Relaxed structures: Pnma YScO3(110) on Fm-3m Li2O(111)

1 cell of YScO3(110) on 6 of Li2O(111), with [001] along [1-21]; the film is strained by +3.2% and −0.6% in the plane and −0.8% along its normal. The learned potential PET-MAD placed the film on the substrate, for up to three pairs of terminations. DFT then relaxed up to 6 Å on each side of the interface, with the rest of the substrate held and the rest of the film rigid, and the same atoms of each slab alone.

The interface (84 Li, 90 O, 16 Sc and 16 Y atoms), relaxed in r2SCAN+rVV10:
206
Lattice="0 5.5906 0 -9.6832 0 0 0 0 50.4" pbc="T T F"
Li -9.681 1.861 6.875
Li -6.454 1.861 6.875
Li -3.226 1.861 6.875
Li -8.067 4.657 6.875
Li -4.84 4.657 6.875
Li -1.612 4.657 6.875
O -8.067 2.794 7.502
O -4.839 2.794 7.502
O -1.611 2.794 7.502
O -9.681 5.589 7.502
O -6.453 5.589 7.502
O -3.225 5.589 7.502
Li -8.065 0.932 8.161
Li -4.837 0.932 8.161
Li -1.61 0.932 8.161
Li -9.679 3.727 8.161
Li -6.451 3.727 8.161
Li -3.223 3.727 8.161
Li -8.069 2.793 9.473
Li -4.841 2.793 9.473
Li -1.614 2.793 9.473
Li -6.455 5.588 9.473
Li -3.227 5.588 9.473
Li 0 5.588 9.473
O -8.065 0.931 10.13
O -4.837 0.931 10.13
O -1.609 0.931 10.13
O -9.678 3.726 10.13
O -6.451 3.726 10.13
O -3.223 3.726 10.13
Li -9.682 1.862 10.777
Li -6.454 1.862 10.777
Li -3.227 1.862 10.777
Li -8.068 4.657 10.777
Li -4.84 4.657 10.777
Li -1.613 4.657 10.777
Li -8.069 0.932 12.082
Li -4.842 0.932 12.082
Li -1.614 0.932 12.082
Li -6.455 3.727 12.082
Li -3.228 3.727 12.082
Li 0 3.727 12.082
O -6.455 1.864 12.741
O -3.228 1.864 12.741
O 0 1.864 12.741
O -8.069 4.659 12.741
O -4.842 4.659 12.741
O -1.614 4.659 12.741
Li -6.455 0 13.4
Li -3.228 0 13.4
Li 0 0 13.4
Li -8.069 2.795 13.4
Li -4.842 2.795 13.4
Li -1.614 2.795 13.4
Li -6.455 1.864 14.717
Li -3.228 1.864 14.717
Li 0 1.864 14.717
Li -8.069 4.659 14.717
Li -4.842 4.659 14.717
Li -1.614 4.659 14.717
O -6.455 0 15.376
O -3.228 0 15.376
O 0 0 15.376
O -8.069 2.795 15.376
O -4.842 2.795 15.376
O -1.614 2.795 15.376
Li -8.069 0.932 16.035
Li -4.842 0.932 16.035
Li -1.614 0.932 16.035
Li -6.455 3.727 16.035
Li -3.228 3.727 16.035
Li 0 3.727 16.035
Li -6.455 0 17.353
Li -3.228 0 17.353
Li 0 0 17.353
Li -8.069 2.795 17.353
Li -4.842 2.795 17.353
Li -1.614 2.795 17.353
O -8.069 0.932 18.012
O -4.842 0.932 18.012
O -1.614 0.932 18.012
O -6.455 3.727 18.012
O -3.228 3.727 18.012
O 0 3.727 18.012
Li -6.455 1.864 18.671
Li -3.228 1.864 18.671
Li 0 1.864 18.671
Li -8.069 4.659 18.671
Li -4.842 4.659 18.671
Li -1.614 4.659 18.671
Li -8.067 0.946 19.963
Li -4.845 0.925 19.983
Li -1.612 0.935 19.99
Li -9.677 3.734 19.983
Li -6.446 3.708 19.998
Li -3.243 3.708 19.977
O -9.679 1.871 20.618
O -6.449 1.852 20.637
O -8.067 4.66 20.621
O -1.617 4.691 20.622
O -3.229 1.831 20.667
O -4.845 4.633 20.659
Li -9.634 0.032 21.274
Li -6.488 0.007 21.268
Li -4.811 2.722 21.345
Li -8.076 2.788 21.311
Li -1.629 2.836 21.263
Li -3.254 5.544 21.263
Li -6.432 1.844 22.619
Li -0.069 1.878 22.6
Li -8.037 4.658 22.598
Li -4.982 4.688 22.623
Li -1.511 4.811 22.606
Li -3.079 1.587 22.809
O -1.608 2.95 23.111
O -6.514 5.566 23.242
O -9.611 0.075 23.283
O -4.872 2.7 23.341
O -8.064 2.818 23.269
Li -3.296 3.564 23.263
O -3.286 5.389 23.326
Li -8.053 0.992 23.825
Li -9.583 3.89 23.924
Li -6.468 3.682 23.993
Li -5.076 0.798 24.188
Li -1.159 2.267 24.667
Y -2.552 5.109 25.412
O -0.569 3.803 25.726
O -2.249 1.546 25.852
O -4.69 0.291 26.021
Sc -4.099 2.085 26.718
Sc -8.906 4.835 26.774
O -3.026 3.874 27.241
O -5.805 2.932 27.427
Y -1.102 2.375 27.572
O -7.443 0.288 27.768
O -0.597 0.14 27.918
O -8.749 3.319 27.982
Y -5.38 4.997 27.958
O -3.396 1.171 28.373
Sc -7.194 2.144 28.767
Sc -2.375 5.014 28.961
O -1.365 3.328 29.542
O -4.136 4.296 29.788
Y -8.905 4.909 29.813
O -5.775 1.12 29.987
O -6.95 3.851 30.097
O -8.606 1.48 30.277
Y -3.802 2.149 30.351
O -1.753 0.5 30.602
Sc -0.691 2.199 31.176
Sc -5.533 4.996 31.175
O -9.325 3.926 31.755
Y -7.3 2.287 32.054
O -2.475 2.919 32.057
O -4.083 0.474 32.285
O -5.301 3.273 32.354
O -6.931 0.129 32.589
Y -2.083 5.07 32.585
O -0.097 1.124 32.899
Sc -3.865 2.199 33.471
Sc -8.707 4.998 33.469
O -7.631 3.28 34.044
O -0.801 4.277 34.356
Y -5.651 4.917 34.355
O -2.429 1.129 34.591
O -3.65 3.924 34.657
O -5.257 1.482 34.888
Y -0.43 2.116 34.889
O -8.093 0.477 35.188
Sc -7.041 2.199 35.767
Sc -2.2 4.996 35.766
O -5.992 3.926 36.346
Y -3.967 2.287 36.644
O -8.825 2.919 36.648
O -0.75 0.474 36.876
O -1.968 3.273 36.945
O -3.598 0.129 37.179
Y -8.433 5.07 37.176
O -6.448 1.124 37.49
Sc -0.532 2.199 38.062
Sc -5.375 4.998 38.06
O -4.305 3.29 38.611
O -7.149 4.266 38.947
Y -2.265 4.925 38.904
O -8.803 1.064 39.165
O -0.295 3.914 39.229
O -1.946 1.487 39.422
Y -6.854 2.11 39.443
O -4.762 0.511 39.741
Sc -3.717 2.2 40.234
Sc -8.543 4.924 40.466
O -2.671 3.917 40.871
Y -0.662 2.148 41.238
O -5.447 2.976 41.336
O -7.017 0.507 41.361
O -8.307 3.079 41.425
O -0.283 0.085 41.764
Y -4.965 5.21 41.816
O -3.079 1.041 41.942
Sc -6.851 2.085 42.496
Sc -1.934 4.781 42.521
O -1.396 2.959 43.17
O -3.736 4.387 43.491
O -5.456 1.287 43.603
Y -3.525 2.295 43.631

The strained slab of Pnma YScO3(110) alone (48 O, 16 Sc and 16 Y atoms), relaxed in r2SCAN+rVV10:
80
Lattice="0 5.5906 0 -9.6832 0 0 0 0 32" pbc="T T F"
O -0.613 4.067 7.012
Y -2.537 5.092 7.009
O -2.337 1.591 7.122
O -4.677 0.161 7.455
Sc -4.138 1.979 8.105
Sc -8.909 4.863 8.129
O -3.003 3.817 8.685
Y -1.117 2.401 8.813
O -5.794 2.869 8.852
O -7.46 0.263 9.2
O -0.646 0.159 9.266
O -8.756 3.292 9.272
Y -5.41 4.933 9.386
O -3.404 1.104 9.75
Sc -7.22 2.112 10.151
Sc -2.363 4.979 10.387
O -1.316 3.292 10.883
O -4.129 4.262 11.197
Y -8.915 4.885 11.176
O -5.781 1.1 11.386
O -6.959 3.838 11.46
O -8.61 1.452 11.67
Y -3.809 2.112 11.728
O -1.756 0.474 12.002
Sc -0.696 2.18 12.559
Sc -5.538 4.977 12.558
O -9.331 3.906 13.138
Y -7.306 2.267 13.437
O -2.48 2.899 13.44
O -4.089 0.455 13.668
O -5.306 3.253 13.737
O -6.936 0.109 13.972
Y -2.088 5.051 13.968
O -0.103 1.104 14.282
Sc -3.871 2.179 14.854
Sc -8.713 4.978 14.852
O -7.636 3.26 15.427
O -0.806 4.257 15.739
Y -5.657 4.898 15.738
O -2.434 1.109 15.974
O -3.655 3.904 16.04
O -5.262 1.462 16.271
Y -0.435 2.096 16.271
O -8.098 0.457 16.571
Sc -7.046 2.18 17.15
Sc -2.205 4.977 17.149
O -5.998 3.906 17.729
Y -3.973 2.267 18.027
O -8.83 2.899 18.031
O -0.756 0.455 18.259
O -1.973 3.253 18.328
O -3.604 0.109 18.562
Y -8.438 5.051 18.559
O -6.453 1.104 18.873
Sc -0.538 2.179 19.445
Sc -5.38 4.978 19.443
O -4.31 3.27 19.994
O -7.154 4.246 20.33
Y -2.27 4.905 20.287
O -8.809 1.044 20.548
O -0.301 3.895 20.612
O -1.952 1.468 20.805
Y -6.86 2.09 20.825
O -4.767 0.491 21.124
Sc -3.723 2.18 21.617
Sc -8.549 4.904 21.849
O -2.677 3.897 22.254
Y -0.667 2.129 22.621
O -7.022 0.488 22.744
O -5.452 2.956 22.719
O -8.312 3.06 22.808
O -0.288 0.065 23.147
Y -4.971 5.191 23.199
O -3.084 1.021 23.325
Sc -6.856 2.065 23.879
Sc -1.939 4.761 23.904
O -1.401 2.939 24.553
O -3.742 4.367 24.874
O -5.461 1.267 24.986
Y -3.53 2.276 25.014

The interface (84 Li, 90 O, 16 Sc and 16 Y atoms), relaxed in r2SCAN+rVV10:
206
Lattice="0 5.5906 0 -9.6832 0 0 0 0 50.4" pbc="T T F"
Li -9.681 1.861 6.647
Li -6.454 1.861 6.647
Li -3.226 1.861 6.647
Li -8.067 4.657 6.647
Li -4.84 4.657 6.647
Li -1.612 4.657 6.647
O -8.067 2.794 7.274
O -4.839 2.794 7.274
O -1.611 2.794 7.274
O -9.681 5.589 7.274
O -6.453 5.589 7.274
O -3.225 5.589 7.274
Li -8.065 0.932 7.933
Li -4.837 0.932 7.933
Li -1.61 0.932 7.933
Li -9.679 3.727 7.933
Li -6.451 3.727 7.933
Li -3.223 3.727 7.933
Li -8.069 2.793 9.245
Li -4.841 2.793 9.245
Li -1.614 2.793 9.245
Li -6.455 5.588 9.245
Li -3.227 5.588 9.245
Li 0 5.588 9.245
O -8.065 0.931 9.902
O -4.837 0.931 9.902
O -1.609 0.931 9.902
O -9.678 3.726 9.902
O -6.451 3.726 9.902
O -3.223 3.726 9.902
Li -9.682 1.862 10.549
Li -6.454 1.862 10.549
Li -3.227 1.862 10.549
Li -8.068 4.657 10.549
Li -4.84 4.657 10.549
Li -1.613 4.657 10.549
Li -8.069 0.932 11.854
Li -4.842 0.932 11.854
Li -1.614 0.932 11.854
Li -6.455 3.727 11.854
Li -3.228 3.727 11.854
Li 0 3.727 11.854
O -6.455 1.864 12.513
O -3.228 1.864 12.513
O 0 1.864 12.513
O -8.069 4.659 12.513
O -4.842 4.659 12.513
O -1.614 4.659 12.513
Li -6.455 0 13.172
Li -3.228 0 13.172
Li 0 0 13.172
Li -8.069 2.795 13.172
Li -4.842 2.795 13.172
Li -1.614 2.795 13.172
Li -6.455 1.864 14.489
Li -3.228 1.864 14.489
Li 0 1.864 14.489
Li -8.069 4.659 14.489
Li -4.842 4.659 14.489
Li -1.614 4.659 14.489
O -6.455 0 15.148
O -3.228 0 15.148
O 0 0 15.148
O -8.069 2.795 15.148
O -4.842 2.795 15.148
O -1.614 2.795 15.148
Li -8.069 0.932 15.807
Li -4.842 0.932 15.807
Li -1.614 0.932 15.807
Li -6.455 3.727 15.807
Li -3.228 3.727 15.807
Li 0 3.727 15.807
Li -6.455 0 17.125
Li -3.228 0 17.125
Li 0 0 17.125
Li -8.069 2.795 17.125
Li -4.842 2.795 17.125
Li -1.614 2.795 17.125
O -8.069 0.932 17.784
O -4.842 0.932 17.784
O -1.614 0.932 17.784
O -6.455 3.727 17.784
O -3.228 3.727 17.784
O 0 3.727 17.784
Li -6.455 1.864 18.443
Li -3.228 1.864 18.443
Li 0 1.864 18.443
Li -8.069 4.659 18.443
Li -4.842 4.659 18.443
Li -1.614 4.659 18.443
Li -4.845 0.921 19.746
Li -6.468 3.728 19.746
Li -3.213 3.72 19.748
Li -8.059 0.95 19.754
Li -1.623 0.949 19.756
Li -0.004 3.709 19.754
O -0.007 1.84 20.436
O -6.455 1.859 20.378
O -3.223 1.869 20.378
O -8.09 4.682 20.424
O -4.853 4.655 20.384
O -1.584 4.663 20.43
Li -4.841 2.805 21.013
Li -9.678 5.577 20.987
Li -3.214 5.566 21.049
Li -8.091 2.831 21.081
Li -1.594 2.812 21.108
Li -6.48 5.574 21.069
Li -6.434 1.882 22.29
Li -3.255 1.866 22.295
Li -4.861 4.663 22.338
Li -9.671 1.777 22.465
Li -8.079 4.712 22.538
Li -1.59 4.678 22.509
O -8.023 2.817 22.945
O -3.275 5.577 22.947
O -4.846 2.78 22.97
O -6.418 0.001 23.089
O -1.669 2.794 23.055
O -9.667 0.017 23.432
Li -4.813 0.941 23.612
Li -3.311 3.737 23.599
Li -6.409 3.673 23.659
Li -1.954 1.026 23.825
Li -9.629 3.448 23.807
Li -7.744 1.21 23.881
O -9.633 3.442 25.644
Y -9.66 0.022 25.654
O -2.033 0.877 25.686
O -7.719 1.332 25.751
Sc -1.567 2.694 26.466
Sc -6.53 0.06 26.667
O -4.988 4.379 26.834
Y -3.249 0.094 27.442
O -8.194 4.898 27.42
Y -8.098 2.697 27.524
O -0.314 1.685 27.679
O -1.429 4.473 27.721
O -3.118 2.257 27.849
O -6.001 1.343 28.047
Sc -4.89 3.05 28.619
Sc -9.652 5.59 28.824
O -3.817 4.652 29.355
O -6.666 3.698 29.483
Y -1.841 2.968 29.63
O -8.267 1.125 29.9
O -9.531 3.959 30.018
Y -6.236 0.242 30.148
O -1.437 0.798 30.111
O -4.271 1.86 30.377
Sc -3.191 0.129 31.005
Sc -8.033 2.923 31.004
O -2.142 3.993 31.584
Y -0.117 0.042 31.883
O -4.975 5.001 31.886
O -6.583 1.854 32.114
O -7.801 4.646 32.183
O -9.431 2.2 32.418
Y -4.583 2.849 32.414
O -2.597 1.205 32.728
Sc -6.365 0.13 33.3
Sc -1.524 2.921 33.298
O -0.448 4.639 33.873
Y -8.151 3.002 34.184
O -3.301 3.642 34.185
O -4.929 1.2 34.42
O -6.15 3.995 34.486
Y -2.93 0.213 34.717
O -7.757 0.847 34.717
O -0.91 1.852 35.017
Sc -9.541 0.129 35.596
Sc -4.7 2.923 35.595
O -8.492 3.993 36.175
Y -6.468 0.042 36.473
O -1.642 5.001 36.477
O -3.251 1.854 36.705
O -4.468 4.646 36.774
O -6.098 2.2 37.008
Y -1.25 2.849 37.005
O -8.948 1.205 37.319
Sc -3.032 0.13 37.891
Sc -7.875 2.921 37.889
O -6.772 4.644 38.489
Y -4.867 3.047 38.758
O -9.655 3.618 38.764
O -1.55 1.189 38.892
O -2.835 3.978 39.103
Y -9.243 0.184 39.303
O -4.399 0.906 39.395
O -7.258 1.876 39.543
Sc -1.368 2.81 40.097
Sc -6.193 0.27 40.286
O -5.091 4.092 40.843
O -7.933 5.074 41.025
O -9.626 1.759 41.222
Y -3.058 5.393 41.163
O -1.054 4.552 41.256
Y -7.742 2.928 41.516
O -2.745 1.952 41.563
O -6.007 1.559 42.008
Sc -4.436 2.805 42.228
Sc -9.424 5.533 42.522
O -3.248 4.117 43.039
Y -1.243 2.817 43.176
O -8.944 3.715 43.223
O -0.852 0.876 43.777

The strained slab of Pnma YScO3(110) alone (48 O, 16 Sc and 16 Y atoms), relaxed in r2SCAN+rVV10:
80
Lattice="0 5.5906 0 -9.6832 0 0 0 0 32" pbc="T T F"
O -0.513 3.659 6.702
O -2.119 0.901 7.229
Y -0.134 0.023 7.263
O -7.828 1.311 7.415
Sc -1.647 2.725 7.932
Sc -6.643 5.588 8.224
O -5.066 4.349 8.442
Y -3.328 0.119 8.934
O -8.322 4.739 8.896
O -0.334 1.729 9.188
O -1.456 4.527 9.237
Y -8.021 2.585 9.293
O -3.148 2.266 9.415
O -5.999 1.288 9.607
Sc -4.886 3.059 10.151
Sc -0.028 5.589 10.347
O -3.82 4.657 10.905
O -6.678 3.692 11.049
Y -1.851 2.97 11.151
O -8.245 1.171 11.351
O -9.532 3.973 11.564
Y -6.21 0.242 11.698
O -1.425 0.81 11.676
O -4.285 1.848 11.945
Sc -3.197 0.125 12.558
Sc -8.039 2.918 12.557
O -2.148 3.989 13.137
Y -0.123 0.037 13.435
O -4.981 4.996 13.439
O -6.589 1.849 13.667
O -7.807 4.641 13.736
O -9.437 2.195 13.97
Y -4.589 2.844 13.967
O -2.603 1.2 14.281
Sc -6.371 0.125 14.853
Sc -1.53 2.916 14.851
O -0.453 4.634 15.425
Y -8.157 2.997 15.736
O -3.307 3.638 15.737
O -4.935 1.195 15.972
O -6.156 3.991 16.039
Y -2.936 0.208 16.27
O -7.763 0.842 16.27
O -0.916 1.847 16.569
Sc -9.547 0.125 17.148
Sc -4.706 2.918 17.147
O -8.498 3.989 17.727
Y -6.473 0.037 18.026
O -1.648 4.996 18.029
O -3.256 1.849 18.257
O -4.474 4.641 18.326
O -6.104 2.195 18.561
Y -1.256 2.844 18.557
O -8.954 1.2 18.872
Sc -3.038 0.125 19.443
Sc -7.88 2.916 19.442
O -6.778 4.64 20.042
Y -4.873 3.042 20.311
O -9.661 3.613 20.317
O -1.556 1.185 20.445
O -2.841 3.973 20.655
Y -9.249 0.179 20.855
O -4.405 0.901 20.948
O -7.264 1.871 21.095
Sc -1.374 2.806 21.65
Sc -6.199 0.265 21.839
O -5.097 4.087 22.395
O -7.939 5.07 22.578
Y -3.064 5.388 22.716
O -9.631 1.755 22.774
O -1.06 4.547 22.808
O -2.751 1.948 23.115
Y -7.748 2.924 23.068
O -6.013 1.554 23.561
Sc -4.442 2.8 23.78
Sc -9.43 5.529 24.074
O -3.254 4.112 24.591
Y -1.249 2.812 24.729
O -8.95 3.71 24.775
O -0.858 0.871 25.33
